Relaxed structures from a DFT study of the reaction AsH2C(CH3)3(g) → AsHC(CH3)3* + H* (dissociative adsorption) at the two atoms of one dimer (bare Ge and bare Ge) on otherwise H-covered Ge(001)-2×1

They can include metastable forms and reference structures, such as a clean host or a free molecule. Learned potentials proposed many of the starting structures, and made any amorphous part.

A slab (AsC4Ge112H57), relaxed in r2SCAN+rVV10 with the first 64 atoms held:
174
Lattice="16.001 0 0 0 16.001 0 0 0 27.5" pbc="T T F"
H 2 0.829 6
H 6 0.829 6
H 10.001 0.829 6
H 14.001 0.829 6
H 2 3.171 6
H 6 3.171 6
H 10.001 3.171 6
H 14.001 3.171 6
H 2 4.829 6
H 6 4.829 6
H 10.001 4.829 6
H 14.001 4.829 6
H 2 7.171 6
H 6 7.171 6
H 10.001 7.171 6
H 14.001 7.171 6
H 2 8.83 6
H 6 8.83 6
H 10.001 8.83 6
H 14.001 8.83 6
H 2 11.172 6
H 6 11.172 6
H 10.001 11.172 6
H 14.001 11.172 6
H 2 12.83 6
H 6 12.83 6
H 10.001 12.83 6
H 14.001 12.83 6
H 2 15.172 6
H 6 15.172 6
H 10.001 15.172 6
H 14.001 15.172 6
Ge 2 2 7
Ge 6 2 7
Ge 10.001 2 7
Ge 14.001 2 7
Ge 2 6 7
Ge 6 6 7
Ge 10.001 6 7
Ge 14.001 6 7
Ge 2 10.001 7
Ge 6 10.001 7
Ge 10.001 10.001 7
Ge 14.001 10.001 7
Ge 2 14.001 7
Ge 6 14.001 7
Ge 10.001 14.001 7
Ge 14.001 14.001 7
Ge 0 2 8.414
Ge 4 2 8.414
Ge 8.001 2 8.414
Ge 12.001 2 8.414
Ge 0 6 8.414
Ge 4 6 8.414
Ge 8.001 6 8.414
Ge 12.001 6 8.414
Ge 0 10.001 8.414
Ge 4 10.001 8.414
Ge 8.001 10.001 8.414
Ge 12.001 10.001 8.414
Ge 0 14.001 8.414
Ge 4 14.001 8.414
Ge 8.001 14.001 8.414
Ge 12.001 14.001 8.414
Ge 4.031 0 9.822
Ge 7.972 0 9.822
Ge 12.037 -0.001 9.818
Ge 15.971 0 9.821
Ge 4.028 4.001 9.822
Ge 7.974 4.002 9.826
Ge 12.031 4.002 9.825
Ge 15.962 4.003 9.827
Ge 4.026 7.999 9.821
Ge 7.973 8 9.821
Ge 12.034 7.998 9.825
Ge 15.962 8 9.824
Ge 4.028 12.001 9.82
Ge 7.976 12 9.824
Ge 12.038 12.003 9.819
Ge 15.964 12 9.825
Ge 2.001 0.001 11.149
Ge 1.995 8 11.148
Ge 1.997 12.002 11.147
Ge 10.012 12.002 11.148
Ge 10.007 15.997 11.142
Ge 1.997 4.002 11.15
Ge 10.004 4.009 11.161
Ge 10 7.996 11.151
Ge 6.001 -0.001 11.317
Ge 14.004 -0.001 11.318
Ge 5.998 3.997 11.316
Ge 13.994 4.012 11.331
Ge 6 7.997 11.31
Ge 14 8 11.331
Ge 5.999 12.006 11.312
Ge 13.997 11.991 11.329
Ge 2 2.001 12.513
Ge 10.015 1.995 12.501
Ge 1.991 6.002 12.516
Ge 10.026 6.009 12.539
Ge 1.992 10.001 12.51
Ge 10.052 9.999 12.506
Ge 1.999 14.001 12.512
Ge 10.009 14.002 12.51
Ge 6.002 1.998 12.778
Ge 14 2 12.776
Ge 5.988 6 12.776
Ge 13.959 6.008 12.806
Ge 5.991 9.999 12.762
Ge 13.964 9.995 12.802
Ge 6.003 14.001 12.781
Ge 13.997 13.999 12.779
Ge 8.128 1.986 14.049
Ge 8.128 10.027 14.007
Ge 0.115 2 14.069
Ge 3.884 1.999 14.071
Ge 11.889 2.004 14.071
Ge 0.099 6.001 14.066
Ge 3.877 5.999 14.077
Ge 8.102 5.973 14.071
Ge 11.87 9.874 14.144
Ge 0.102 10.003 14.062
Ge 3.88 10.006 14.064
Ge 0.115 14.001 14.07
Ge 3.884 14.003 14.069
Ge 8.123 14 14.066
Ge 11.885 13.989 14.076
Ge 11.866 6.129 14.152
Ge 8.946 8.012 15.171
Ge 0.751 0 15.33
Ge 3.246 0 15.332
Ge 0.744 4.004 15.33
Ge 3.24 3.997 15.333
Ge 8.795 3.969 15.309
Ge 11.29 4.033 15.303
Ge 0.732 8.004 15.325
Ge 3.227 8.008 15.32
Ge 0.747 11.998 15.329
Ge 3.244 12.003 15.329
Ge 8.781 11.997 15.309
Ge 11.279 11.96 15.307
Ge 8.761 15.998 15.326
Ge 11.257 15.999 15.329
Ge 11.45 8.006 15.8
H 8.212 11.978 16.744
H 0.219 0 16.775
H 3.784 0 16.775
H 8.217 0.007 16.767
H 11.781 0.001 16.776
H 8.254 3.913 16.751
H 0.216 3.998 16.776
H 3.777 3.998 16.778
H 11.764 3.98 16.77
H 0.217 8.006 16.776
H 3.751 8.031 16.774
H 0.22 11.999 16.775
H 3.786 11.995 16.772
H 11.762 12.01 16.77
H 6.617 5.566 16.983
H 6.237 8.961 16.97
As 7.593 8.364 17.248
H 5.258 6.459 17.686
C 6.213 5.98 17.909
H 8.988 5.843 18.041
H 8.175 9.468 18.09
H 6.019 5.143 18.586
C 7.186 6.946 18.579
C 8.512 6.276 18.922
H 9.213 6.975 19.383
H 8.329 5.465 19.633
H 5.629 8.122 19.551
C 6.554 7.598 19.802
H 7.233 8.3 20.288
H 6.305 6.817 20.527

A slab (AsC4Ge112H57), relaxed in r2SCAN+rVV10 with the first 64 atoms held:
174
Lattice="16.001 0 0 0 16.001 0 0 0 27.5" pbc="T T F"
H 2 0.829 6
H 6 0.829 6
H 10.001 0.829 6
H 14.001 0.829 6
H 2 3.171 6
H 6 3.171 6
H 10.001 3.171 6
H 14.001 3.171 6
H 2 4.829 6
H 6 4.829 6
H 10.001 4.829 6
H 14.001 4.829 6
H 2 7.171 6
H 6 7.171 6
H 10.001 7.171 6
H 14.001 7.171 6
H 2 8.83 6
H 6 8.83 6
H 10.001 8.83 6
H 14.001 8.83 6
H 2 11.172 6
H 6 11.172 6
H 10.001 11.172 6
H 14.001 11.172 6
H 2 12.83 6
H 6 12.83 6
H 10.001 12.83 6
H 14.001 12.83 6
H 2 15.172 6
H 6 15.172 6
H 10.001 15.172 6
H 14.001 15.172 6
Ge 2 2 7
Ge 6 2 7
Ge 10.001 2 7
Ge 14.001 2 7
Ge 2 6 7
Ge 6 6 7
Ge 10.001 6 7
Ge 14.001 6 7
Ge 2 10.001 7
Ge 6 10.001 7
Ge 10.001 10.001 7
Ge 14.001 10.001 7
Ge 2 14.001 7
Ge 6 14.001 7
Ge 10.001 14.001 7
Ge 14.001 14.001 7
Ge 0 2 8.414
Ge 4 2 8.414
Ge 8.001 2 8.414
Ge 12.001 2 8.414
Ge 0 6 8.414
Ge 4 6 8.414
Ge 8.001 6 8.414
Ge 12.001 6 8.414
Ge 0 10.001 8.414
Ge 4 10.001 8.414
Ge 8.001 10.001 8.414
Ge 12.001 10.001 8.414
Ge 0 14.001 8.414
Ge 4 14.001 8.414
Ge 8.001 14.001 8.414
Ge 12.001 14.001 8.414
Ge 4.032 0 9.823
Ge 7.972 0 9.823
Ge 12.033 0 9.823
Ge 15.968 0 9.822
Ge 4.028 3.999 9.82
Ge 7.974 4.001 9.824
Ge 12.036 3.999 9.821
Ge 15.963 4.002 9.825
Ge 4.026 8 9.819
Ge 7.974 8.001 9.818
Ge 12.038 8 9.822
Ge 15.963 8 9.823
Ge 4.028 12.002 9.821
Ge 7.974 12 9.824
Ge 12.035 12.002 9.822
Ge 15.963 12 9.825
Ge 1.999 0 11.149
Ge 1.997 4.001 11.148
Ge 1.996 8.001 11.147
Ge 10.003 8 11.144
Ge 1.997 12 11.148
Ge 10.002 -0.001 11.153
Ge 10.008 3.999 11.15
Ge 10.007 12.001 11.152
Ge 6.002 -0.001 11.32
Ge 14.001 0 11.322
Ge 5.999 3.995 11.313
Ge 13.996 4.01 11.33
Ge 5.999 8.001 11.306
Ge 14.002 8 11.33
Ge 5.999 12.007 11.313
Ge 13.997 11.991 11.33
Ge 1.998 2 12.512
Ge 10.006 2 12.515
Ge 1.993 6.001 12.512
Ge 10.042 6.003 12.509
Ge 1.993 10 12.512
Ge 10.04 9.995 12.512
Ge 1.998 14 12.513
Ge 10.005 14 12.517
Ge 6.002 2 12.782
Ge 13.995 2.002 12.781
Ge 5.99 6.002 12.763
Ge 13.966 6.006 12.803
Ge 5.989 10 12.763
Ge 13.967 9.995 12.801
Ge 6.002 14 12.784
Ge 13.995 13.999 12.781
Ge 8.122 5.978 14.021
Ge 8.118 10.026 14.026
Ge 0.114 2.001 14.071
Ge 3.883 1.998 14.07
Ge 8.12 2 14.071
Ge 11.884 2.01 14.081
Ge 0.105 6.001 14.066
Ge 3.881 5.998 14.067
Ge 11.868 6.123 14.136
Ge 11.87 9.879 14.135
Ge 0.104 10 14.066
Ge 3.88 10.003 14.067
Ge 0.114 14 14.071
Ge 3.882 14.001 14.07
Ge 8.12 14 14.076
Ge 11.884 13.99 14.081
Ge 8.943 8.001 15.155
Ge 0.75 0 15.33
Ge 3.245 0 15.331
Ge 8.758 0.001 15.334
Ge 11.255 0 15.333
Ge 0.748 4.004 15.329
Ge 3.244 3.999 15.328
Ge 8.776 4.006 15.316
Ge 11.275 4.043 15.31
Ge 0.744 8.001 15.328
Ge 3.24 8.001 15.324
Ge 0.748 11.997 15.329
Ge 3.243 12.001 15.33
Ge 8.78 11.995 15.322
Ge 11.278 11.958 15.31
Ge 11.458 8.003 15.772
H 0.218 -0.001 16.775
H 3.783 0 16.774
H 8.218 0.003 16.776
H 11.78 0 16.781
H 0.221 4.001 16.776
H 3.785 4.006 16.772
H 8.207 4.03 16.752
H 11.76 4.001 16.774
H 0.223 8 16.777
H 3.782 8 16.771
H 0.219 11.999 16.775
H 3.784 11.996 16.773
H 8.218 11.964 16.761
H 11.766 12 16.773
As 7.562 7.969 17.245
H 6.516 6.885 17.258
H 6.669 9.168 17.432
H 10.02 6.539 18.18
H 10.087 9.07 18.418
H 8.64 5.616 18.809
C 9.263 6.499 18.967
C 8.436 7.78 19.017
C 9.324 9.007 19.197
H 8.745 9.933 19.198
H 9.784 6.376 19.921
H 6.698 6.846 19.945
C 7.355 7.706 20.087
H 6.744 8.61 20.112
H 9.839 8.933 20.16
H 7.833 7.601 21.067

A slab (AsC4Ge112H57), relaxed in r2SCAN+rVV10 with the first 64 atoms held:
174
Lattice="16.001 0 0 0 16.001 0 0 0 27.5" pbc="T T F"
H 2 0.829 6
H 6 0.829 6
H 10.001 0.829 6
H 14.001 0.829 6
H 2 3.171 6
H 6 3.171 6
H 10.001 3.171 6
H 14.001 3.171 6
H 2 4.829 6
H 6 4.829 6
H 10.001 4.829 6
H 14.001 4.829 6
H 2 7.171 6
H 6 7.171 6
H 10.001 7.171 6
H 14.001 7.171 6
H 2 8.83 6
H 6 8.83 6
H 10.001 8.83 6
H 14.001 8.83 6
H 2 11.172 6
H 6 11.172 6
H 10.001 11.172 6
H 14.001 11.172 6
H 2 12.83 6
H 6 12.83 6
H 10.001 12.83 6
H 14.001 12.83 6
H 2 15.172 6
H 6 15.172 6
H 10.001 15.172 6
H 14.001 15.172 6
Ge 2 2 7
Ge 6 2 7
Ge 10.001 2 7
Ge 14.001 2 7
Ge 2 6 7
Ge 6 6 7
Ge 10.001 6 7
Ge 14.001 6 7
Ge 2 10.001 7
Ge 6 10.001 7
Ge 10.001 10.001 7
Ge 14.001 10.001 7
Ge 2 14.001 7
Ge 6 14.001 7
Ge 10.001 14.001 7
Ge 14.001 14.001 7
Ge 0 2 8.414
Ge 4 2 8.414
Ge 8.001 2 8.414
Ge 12.001 2 8.414
Ge 0 6 8.414
Ge 4 6 8.414
Ge 8.001 6 8.414
Ge 12.001 6 8.414
Ge 0 10.001 8.414
Ge 4 10.001 8.414
Ge 8.001 10.001 8.414
Ge 12.001 10.001 8.414
Ge 0 14.001 8.414
Ge 4 14.001 8.414
Ge 8.001 14.001 8.414
Ge 12.001 14.001 8.414
Ge 4.032 0 9.823
Ge 7.972 0 9.824
Ge 12.033 0 9.823
Ge 15.968 0 9.822
Ge 4.028 3.999 9.821
Ge 7.974 4.001 9.824
Ge 12.035 3.999 9.822
Ge 15.964 4.002 9.825
Ge 4.027 8 9.82
Ge 7.974 8.001 9.819
Ge 12.038 8 9.822
Ge 15.963 8.001 9.823
Ge 4.028 12.002 9.82
Ge 7.974 12 9.824
Ge 12.036 12.002 9.821
Ge 15.964 12 9.825
Ge 1.999 0 11.149
Ge 1.997 4.001 11.148
Ge 1.996 8.001 11.147
Ge 10.003 8 11.144
Ge 1.997 12 11.148
Ge 10.002 0.001 11.154
Ge 10.007 4 11.152
Ge 10.008 12.002 11.15
Ge 6.003 0.001 11.321
Ge 14.001 0 11.322
Ge 5.999 3.995 11.313
Ge 13.996 4.01 11.329
Ge 5.999 8 11.306
Ge 14.002 8 11.329
Ge 5.999 12.007 11.313
Ge 13.997 11.991 11.33
Ge 1.998 2.001 12.512
Ge 10.005 2.002 12.517
Ge 1.993 6.001 12.512
Ge 10.039 6.005 12.512
Ge 1.994 10 12.512
Ge 10.043 9.997 12.508
Ge 1.998 14 12.512
Ge 10.007 14 12.516
Ge 6.003 2.001 12.784
Ge 13.996 2.002 12.781
Ge 5.991 6.001 12.764
Ge 13.967 6.006 12.801
Ge 5.991 10 12.763
Ge 13.968 9.994 12.801
Ge 6.001 14.001 12.783
Ge 13.996 13.999 12.781
Ge 8.118 5.976 14.028
Ge 8.123 10.023 14.02
Ge 0.114 2.001 14.07
Ge 3.882 1.999 14.069
Ge 8.121 2.004 14.076
Ge 11.884 2.011 14.081
Ge 0.105 6.001 14.065
Ge 3.881 5.998 14.067
Ge 11.869 6.122 14.133
Ge 11.871 9.878 14.133
Ge 0.106 10 14.065
Ge 3.882 10.002 14.068
Ge 0.114 14 14.071
Ge 3.882 14.002 14.069
Ge 8.12 14.002 14.073
Ge 11.884 13.989 14.081
Ge 8.944 8.001 15.155
Ge 0.75 0 15.33
Ge 3.246 0 15.331
Ge 8.759 0.002 15.335
Ge 11.256 -0.001 15.333
Ge 0.747 4.004 15.329
Ge 3.243 3.999 15.328
Ge 8.78 4.007 15.324
Ge 11.278 4.044 15.31
Ge 0.744 8 15.328
Ge 3.241 8 15.324
Ge 0.748 11.997 15.328
Ge 3.244 12.002 15.329
Ge 8.78 11.994 15.316
Ge 11.279 11.956 15.31
Ge 11.461 7.999 15.768
H 0.219 -0.001 16.775
H 3.783 0.001 16.774
H 8.221 0.001 16.778
H 11.78 -0.001 16.781
H 0.22 4 16.775
H 3.783 4.005 16.772
H 8.221 4.039 16.764
H 11.766 4.004 16.773
H 0.225 8 16.777
H 3.782 8 16.771
H 0.221 11.998 16.775
H 3.784 11.997 16.773
H 8.212 11.965 16.753
H 11.763 11.996 16.774
As 7.578 8.046 17.258
H 6.58 9.172 17.315
H 6.64 6.88 17.432
H 10.089 9.379 18.178
H 10.08 6.831 18.327
H 8.749 10.317 18.866
C 8.493 8.156 19.017
C 9.353 9.415 18.984
H 8.744 5.991 19.144
C 9.35 6.9 19.137
H 9.9 9.497 19.928
H 6.822 9.121 20.031
H 9.905 6.94 20.079
H 6.789 7.35 20.115
C 7.441 8.226 20.116
H 7.948 8.262 21.086
